Relaxed point defects in HfO2 (Pca21)

Each is one defect in a periodic cell, named by the atoms that it adds and removes. Nearby atoms may have rearranged, and its site needn't be the most stable one. Unless it was free, the lattice is the bulk crystal's, which may come from another functional.

Sc in place of one Hf atom (Hf31O64Sc, charge +1), loosely relaxed in r2SCAN:
96
Lattice="10.4936 0 0 5.2468 -10.0611 0 5.2468 0 -10.1195" pbc="T T T"
Hf 15.898 -8.88 -10.114
Hf 13.323 -6.074 -10.08
Hf 10.652 -3.86 -10.102
Hf 15.892 -3.803 -10.094
Hf 13.262 -1.166 -10.098
Sc 10.634 -9.135 -9.957
Hf 18.384 -6.131 -10.021
O 14.534 -9.872 -8.867
O 9.249 -4.84 -8.851
O 11.88 -0.175 -8.859
O 19.719 -9.955 -8.785
O 11.879 -5.222 -8.847
O 17.112 -5.185 -8.811
O 14.511 -4.837 -8.844
O 6.679 -0.248 -8.813
O 16.469 -7.84 -8.357
O 8.63 -7.252 -8.426
O 13.814 -7.208 -8.339
O 5.938 -2.865 -8.271
O 11.185 -2.86 -8.319
O 8.578 -2.171 -8.306
O 13.806 -2.212 -8.292
O 11.206 -7.926 -8.202
Hf 12.924 -8.879 -7.566
Hf 18.197 -8.905 -7.6
Hf 10.32 -6.23 -7.578
Hf 15.541 -6.211 -7.555
Hf 10.306 -1.176 -7.584
Hf 12.913 -3.852 -7.55
Hf 7.705 -3.824 -7.547
Hf 5.06 -1.197 -7.539
O 9.066 -9.874 -6.297
O 14.325 -9.881 -6.328
O 6.435 -5.212 -6.316
O 11.68 -5.231 -6.298
O 9.06 -4.861 -6.314
O 14.302 -4.853 -6.312
O 6.447 -0.191 -6.299
O 11.704 -0.195 -6.342
O 7.154 -7.874 -5.852
O 9.771 -7.214 -5.782
O 15.017 -7.204 -5.786
O 12.39 -2.864 -5.767
O 7.158 -2.845 -5.762
O 4.52 -2.178 -5.759
O 9.778 -2.186 -5.777
O 12.425 -7.9 -5.724
Hf 15.908 -8.894 -5.091
Hf 8.037 -6.225 -5.061
Hf 5.413 -3.845 -5.064
Hf 13.278 -1.19 -5.057
Hf 10.665 -8.886 -5.049
Hf 13.276 -6.207 -5.021
Hf 10.652 -3.859 -5.03
Hf 8.042 -1.156 -5.046
O 9.266 -9.875 -3.786
O 14.541 -9.857 -3.797
O 6.668 -5.192 -3.811
O 11.915 -5.221 -3.757
O 9.279 -4.85 -3.78
O 14.532 -4.807 -3.79
O 6.656 -0.185 -3.782
O 11.893 -0.195 -3.824
O 6.03 -7.859 -3.378
O 8.578 -7.22 -3.255
O 5.955 -2.84 -3.256
O 11.209 -7.872 -3.238
O 13.901 -7.208 -3.206
O 11.207 -2.864 -3.21
O 3.312 -2.174 -3.232
O 8.592 -2.152 -3.242
Hf 7.691 -8.947 -2.603
Hf 5.179 -6.16 -2.645
Hf 12.956 -8.884 -2.53
Hf 10.301 -6.206 -2.524
Hf 12.945 -3.867 -2.495
Hf 7.702 -3.816 -2.529
Hf 5.071 -1.172 -2.526
Hf 10.322 -1.149 -2.507
O 14.289 -9.885 -1.26
O 9.051 -9.836 -1.254
O 6.479 -5.136 -1.295
O 1.269 -0.207 -1.287
O 6.421 -0.16 -1.256
O 11.646 -5.214 -1.224
O 3.843 -5.087 -1.246
O 9.086 -4.786 -1.249
O 5.421 -7.365 -0.862
O 6.891 -7.697 -0.795
O 4.512 -2.214 -0.755
O 12.475 -7.849 -0.728
O 9.667 -7.226 -0.734
O 1.945 -2.909 -0.674
O 7.154 -2.833 -0.715
O 9.805 -2.128 -0.687
Hf 2.792 -1.169 0

Sc in place of one Hf atom (Hf63O128Sc, charge -1), relaxed in r2SCAN:
192
Lattice="0 10.0611 10.1195 0 10.0611 -10.1195 -10.4936 10.0611 0" pbc="T T T"
O -3.834 14.909 -8.851
O -6.454 15.277 -8.854
O -1.244 10.237 -8.843
O -9.072 19.911 -8.826
O -1.923 12.926 -8.296
O -7.163 17.942 -8.301
Hf -0.174 8.905 -7.601
Hf -2.788 11.225 -7.596
Hf -5.418 13.917 -7.585
Hf -8.046 16.269 -7.579
O -1.414 10.254 -6.316
O -4.043 14.905 -6.323
O -6.664 15.277 -6.323
O -9.292 19.934 -6.309
O -0.708 7.887 -5.774
O -3.326 12.236 -5.774
O -5.95 12.915 -5.778
O -0.704 12.925 -5.758
O -8.575 17.264 -5.77
O -3.333 17.266 -5.777
O -5.957 17.948 -5.774
O -8.568 22.29 -5.748
Hf -2.445 8.887 -5.054
Hf -5.07 11.234 -5.055
Hf -2.452 13.917 -5.05
Hf -5.076 16.267 -5.053
Hf -7.702 18.95 -5.052
Hf -7.697 13.917 -5.049
Hf -10.325 16.267 -5.049
Hf -10.32 21.3 -5.049
O -1.21 5.214 -3.792
O -3.826 9.876 -3.795
O -6.448 10.243 -3.797
O -1.205 10.249 -3.79
O -9.07 14.912 -3.794
O -3.83 14.909 -3.793
O -6.451 15.281 -3.793
O -1.204 15.278 -3.788
O -9.078 19.937 -3.786
O -3.832 19.934 -3.794
O -6.456 20.311 -3.792
O -9.079 24.968 -3.788
O -7.156 12.917 -3.253
O -1.918 17.942 -3.256
O -1.917 7.889 -3.244
O -4.537 12.236 -3.248
O -1.919 12.919 -3.241
O -9.791 17.27 -3.245
O -4.545 17.268 -3.246
O -7.169 17.95 -3.245
O -9.792 22.297 -3.236
O -7.17 22.981 -3.239
Hf -0.182 3.84 -2.502
Hf -2.8 6.206 -2.524
Hf -5.42 8.888 -2.521
Hf -0.173 8.889 -2.521
Hf -8.058 11.237 -2.505
Hf -2.796 11.235 -2.523
Hf -5.421 13.917 -2.523
Hf -0.175 13.919 -2.52
Hf -8.046 16.266 -2.522
Hf -2.797 16.271 -2.52
Hf -5.425 18.949 -2.523
Hf -8.047 21.298 -2.52
O -1.425 5.244 -1.262
O -4.037 9.875 -1.265
O -6.647 10.257 -1.264
O -1.419 10.25 -1.263
O -9.294 14.923 -1.265
O -4.042 14.905 -1.262
O -6.667 15.278 -1.265
O -1.421 15.275 -1.262
O -9.293 19.939 -1.261
O -4.064 19.939 -1.263
O -6.674 20.309 -1.263
O -9.291 24.963 -1.26
O -0.731 2.884 -0.735
O -3.335 7.211 -0.718
O -5.957 7.889 -0.719
O -0.707 7.895 -0.713
O -3.327 12.234 -0.717
O -8.559 12.262 -0.75
O -5.938 12.926 -0.713
O -0.707 12.917 -0.714
O -8.581 17.273 -0.717
O -3.336 17.266 -0.718
O -5.959 17.947 -0.715
O -0.707 17.935 -0.712
O -8.579 22.297 -0.712
O -3.342 22.293 -0.714
O -5.959 22.98 -0.717
O -8.572 27.312 -0.703
Hf -2.436 3.848 0.002
Hf -5.077 6.209 0.007
Hf -7.719 8.906 0.002
Hf -2.453 8.889 0.007
Hf -5.076 11.236 0.005
Sc -10.319 11.252 0.028
Hf -7.705 13.908 0.005
Hf -2.453 13.917 0.007
Hf -10.327 16.268 0.007
Hf -5.076 16.266 0.007
Hf -7.703 18.948 0.007
Hf -2.448 18.959 0.008
Hf -10.325 21.298 0.007
Hf -5.082 21.298 0.007
Hf -7.7 23.981 0.008
Hf -10.321 26.327 0.015
O -1.207 5.222 1.268
O -3.833 9.874 1.265
O -6.455 10.249 1.263
O -1.209 10.248 1.265
O -9.076 14.911 1.265
O -3.83 14.905 1.265
O -6.45 15.284 1.272
O -1.209 15.272 1.268
O -9.081 19.937 1.264
O -3.85 19.93 1.263
O -6.461 20.309 1.267
O -9.076 24.962 1.272
O -4.542 7.207 1.814
O -1.921 7.887 1.811
O -4.541 12.236 1.814
O -7.156 12.917 1.811
O -1.92 12.914 1.812
O -9.789 17.269 1.814
O -4.545 17.263 1.818
O -7.168 17.949 1.813
O -1.917 17.935 1.816
O -9.791 22.296 1.813
O -4.543 22.294 1.814
O -7.165 22.977 1.811
O -9.793 27.32 1.821
O -9.77 12.248 1.878
Hf -0.172 3.85 2.541
Hf -2.798 6.202 2.535
Hf -5.428 8.887 2.535
Hf -0.176 8.887 2.534
Hf -8.062 11.237 2.533
Hf -2.801 11.234 2.536
Hf -5.423 13.918 2.536
Hf -0.174 13.917 2.537
Hf -8.045 16.266 2.537
Hf -2.797 16.265 2.539
Hf -5.422 18.948 2.536
Hf -8.045 21.297 2.534
O -1.424 5.222 3.804
O -4.046 9.875 3.796
O -6.666 10.245 3.797
O -1.422 10.245 3.791
O -9.287 14.908 3.801
O -4.045 14.906 3.798
O -6.667 15.279 3.798
O -1.419 15.277 3.797
O -9.289 19.936 3.789
O -4.038 19.932 3.794
O -6.664 20.311 3.794
O -9.294 24.965 3.8
O -0.706 7.887 4.338
O -3.334 12.234 4.341
O -5.953 12.921 4.347
O -0.712 12.916 4.336
O -8.578 17.269 4.345
O -3.33 17.266 4.346
O -5.953 17.948 4.343
O -8.575 22.3 4.333
Hf -2.45 8.885 5.068
Hf -5.078 11.235 5.067
Hf -7.699 13.919 5.073
Hf -2.453 13.917 5.067
Hf -10.322 16.27 5.073
Hf -5.077 16.267 5.067
Hf -7.698 18.952 5.068
Hf -10.322 21.297 5.061
O -1.205 10.25 6.314
O -3.833 14.906 6.325
O -6.453 15.28 6.328
O -9.08 19.942 6.312
O -4.552 12.236 6.872
O -1.929 12.915 6.864
O -9.788 17.268 6.879
O -4.544 17.267 6.871
O -7.166 17.948 6.872
O -9.788 22.303 6.851
Hf -0.168 8.907 7.616
Hf -2.795 11.229 7.602
Hf -5.421 13.918 7.597
Hf -8.048 16.271 7.603
O -1.457 10.201 8.823
O -9.249 19.901 8.841
O -4.045 14.909 8.853
O -6.666 15.278 8.858
